Relaxed structures: Fm-3m NaF(100) on F-43m ErNiSb(100)

4 cells of NaF(100) on 2 of ErNiSb(100), with [01-1] along [001]; the film is strained by −2.8% and −2.8% in the plane and +1.1% along its normal. The learned potential PET-MAD placed the film on the substrate, for up to three pairs of terminations. DFT then relaxed up to 6 Å on each side of the interface, with the rest of the substrate held and the rest of the film rigid, and the same atoms of each slab alone.

The interface (16 Er, 32 F, 32 Na, 16 Ni and 16 Sb atoms), relaxed in r2SCAN+rVV10:
112
Lattice="4.4206 4.4206 0 -4.4206 4.4206 0 0 0 56" pbc="T T F"
Ni 0.001 6.634 6.598
Er -2.128 2.213 7.808
Er 2.125 2.214 7.808
Sb -0.003 4.434 7.778
Sb -0.002 8.832 7.776
Ni -2.21 4.424 9.393
Ni 2.21 4.423 9.393
Sb -2.205 2.211 10.96
Sb 2.2 2.211 10.96
Er -0.002 4.428 10.963
Er -0.001 8.835 10.963
Ni 0 2.21 12.548
Ni 0 6.631 12.548
Sb 0 0 14.111
Er -2.21 2.21 14.111
Er 2.21 2.21 14.111
Sb 0 4.421 14.111
Ni -2.21 4.421 15.674
Ni 2.21 4.421 15.674
Er 0 0 17.237
Sb -2.21 2.21 17.237
Sb 2.21 2.21 17.237
Er 0 4.421 17.237
Ni 0 2.21 18.8
Ni 0 6.631 18.8
Sb 0 0 20.363
Er -2.21 2.21 20.363
Er 2.21 2.21 20.363
Sb 0 4.421 20.363
Ni -2.21 4.421 21.925
Ni 2.21 4.421 21.925
Er 0 0 23.488
Sb -2.21 2.21 23.488
Sb 2.21 2.21 23.488
Er 0 4.421 23.488
Ni 0 2.21 25.051
Ni 0 6.631 25.051
Er 2.201 2.205 26.6
Sb -0.004 4.419 26.623
Er 2.213 6.626 26.6
Sb -0.005 8.833 26.626
Ni -2.22 4.413 28.148
Ni 2.204 4.413 28.148
Sb -2.192 6.619 29.713
Sb 2.168 6.619 29.716
Er -0.014 4.517 29.776
Er -0.014 8.726 29.789
Ni -0.01 2.209 30.638
F -0.037 4.415 32.181
F -0.037 8.729 32.207
Na -2.241 4.321 32.672
Na 2.161 4.317 32.669
Na -0.045 6.56 32.818
Na -0.049 2.083 33.22
F -2.24 6.531 33.333
F 2.146 6.531 33.331
F -0.062 2.095 35.486
F -2.275 4.307 35.507
F 2.146 4.307 35.508
Na -2.254 6.517 35.507
F -0.062 6.517 35.505
Na 2.129 6.517 35.505
Na -0.064 4.325 35.571
Na -0.064 8.707 35.574
Na -0.072 2.088 37.835
Na -2.283 4.299 37.832
F -0.073 4.297 37.843
Na 2.138 4.299 37.832
F -2.284 6.509 37.839
Na -0.072 6.509 37.839
F 2.139 6.509 37.839
F -0.072 8.72 37.845
F -0.079 2.081 40.155
F -2.29 4.291 40.155
Na -0.079 4.291 40.155
F 2.131 4.291 40.155
Na -2.29 6.501 40.155
F -0.079 6.501 40.155
Na 2.131 6.501 40.155
Na -0.079 8.712 40.155
Na -0.079 2.081 42.453
Na -2.29 4.291 42.453
F -0.079 4.291 42.453
Na 2.131 4.291 42.453
F -2.29 6.501 42.453
Na -0.079 6.501 42.453
F 2.131 6.501 42.453
F -0.079 8.712 42.453
F -0.079 2.081 44.752
F -2.29 4.291 44.752
Na -0.079 4.291 44.752
F 2.131 4.291 44.752
Na -2.29 6.501 44.752
F -0.079 6.501 44.752
Na 2.131 6.501 44.752
Na -0.079 8.712 44.752
Na -0.074 2.084 47.068
Na -2.284 4.295 47.068
F -0.072 4.295 47.059
Na 2.136 4.295 47.068
F -2.283 6.506 47.059
Na -0.074 6.505 47.068
F 2.138 6.506 47.059
F -0.072 8.716 47.059
F -0.079 2.08 49.402
F -2.289 4.29 49.402
Na -0.079 4.29 49.361
F 2.132 4.29 49.402
Na -2.29 6.5 49.361
F -0.079 6.501 49.402
Na 2.131 6.5 49.361
Na -0.079 8.71 49.361

The strained slab of Fm-3m NaF(100) alone (32 F and 32 Na atoms), relaxed in r2SCAN+rVV10:
64
Lattice="4.4206 4.4206 0 -4.4206 4.4206 0 0 0 30.24" pbc="T T F"
Na -0.084 2.085 7.046
Na -2.296 4.295 7.048
F -0.085 4.296 7.032
Na 2.124 4.296 7.048
F -2.295 6.506 7.031
Na -0.086 6.506 7.047
F 2.125 6.506 7.031
F -0.086 8.716 7.032
Na -2.294 6.507 9.35
Na 2.127 6.507 9.349
F -0.084 2.087 9.355
F -2.294 4.297 9.355
Na -0.084 4.297 9.352
F 2.126 4.297 9.356
F -0.084 6.507 9.355
Na -0.084 8.718 9.355
Na -0.084 2.087 11.667
Na -2.294 4.297 11.666
F -0.084 4.297 11.667
Na 2.126 4.297 11.667
F -2.294 6.507 11.666
Na -0.085 6.506 11.666
F 2.127 6.508 11.666
F -0.084 8.718 11.667
F -0.081 2.089 13.978
F -2.292 4.299 13.978
Na -0.081 4.299 13.978
F 2.129 4.299 13.978
Na -2.292 6.509 13.978
F -0.081 6.509 13.978
Na 2.129 6.509 13.978
Na -0.081 8.72 13.978
Na -0.081 2.089 16.276
Na -2.292 4.299 16.276
F -0.081 4.299 16.276
Na 2.129 4.299 16.276
F -2.292 6.509 16.276
Na -0.081 6.509 16.276
F 2.129 6.509 16.276
F -0.081 8.72 16.276
F -0.081 2.089 18.575
F -2.292 4.299 18.575
Na -0.081 4.299 18.575
F 2.129 4.299 18.575
Na -2.292 6.509 18.575
F -0.081 6.509 18.575
Na 2.129 6.509 18.575
Na -0.081 8.72 18.575
Na -0.076 2.092 20.891
Na -2.286 4.303 20.891
F -0.074 4.303 20.882
Na 2.135 4.303 20.891
F -2.285 6.513 20.882
Na -0.076 6.513 20.891
F 2.136 6.513 20.882
F -0.074 8.724 20.882
F -0.081 2.088 23.225
F -2.291 4.298 23.225
Na -0.081 4.298 23.184
F 2.13 4.298 23.225
Na -2.292 6.508 23.184
F -0.081 6.508 23.225
Na 2.129 6.508 23.184
Na -0.081 8.718 23.184
